Relaxed surfaces of Hf3ZrMgNa (P-3m1)

Miller indices refer to the conventional cell with roughly a = 3.2 Å, c = 32.2 Å. A slab's termination, or an adsorbate's site, needn't be the most stable one. Unless it was free, the lattice is the bulk crystal's, which may come from another functional.

A (01-11) slab (24 Hf, 8 Mg, 8 Na and 8 Zr atoms), relaxed in r2SCAN with the first 18 atoms held:
48
Lattice="3.2225 0 0 -1.6112 32.1081 0 0 0 26.2558" pbc="T T F"
Hf 0 1.577 11.165
Zr 1.611 9.154 11.438
Hf 1.611 28.682 11.602
Hf 1.611 4.154 11.874
Zr 1.611 23.681 12.038
Hf 0 31.258 12.311
Na 1.611 18.131 12.522
Hf 0 26.231 12.749
Mg 1.611 11.962 13.06
Mg 0 21.117 13.195
Hf 1.611 6.847 13.507
Na 0 14.947 13.734
Hf 1.611 1.82 13.945
Zr 0 9.397 14.218
Hf 0 28.924 14.382
Hf 0 4.397 14.654
Zr 0 23.924 14.818
Hf 1.611 31.501 15.091
Mg 1.611 11.269 7.609
Na 0 14.337 7.602
Hf 1.611 6.31 8.131
Hf 1.611 1.354 8.509
Zr 0 8.821 8.76
Hf 0 28.505 8.917
Hf 0 3.912 9.178
Na 0 18.018 9.186
Zr 0 23.609 9.448
Hf 1.611 31.039 9.594
Hf 1.611 26.093 10.033
Mg 0 11.711 10.313
Mg 1.611 20.955 10.433
Na 1.611 14.776 10.66
Hf 0 6.582 10.829
Hf 1.611 26.497 15.427
Na 0 18.303 15.596
Mg 0 12.123 15.823
Mg 1.611 21.367 15.943
Hf 0 6.985 16.223
Hf 0 2.039 16.662
Zr 1.611 9.47 16.808
Na 1.611 15.061 17.07
Hf 1.611 29.166 17.078
Hf 1.611 4.574 17.339
Zr 1.611 24.257 17.496
Hf 0 31.724 17.747
Hf 0 26.768 18.125
Mg 0 21.809 18.647
Na 1.611 18.741 18.654
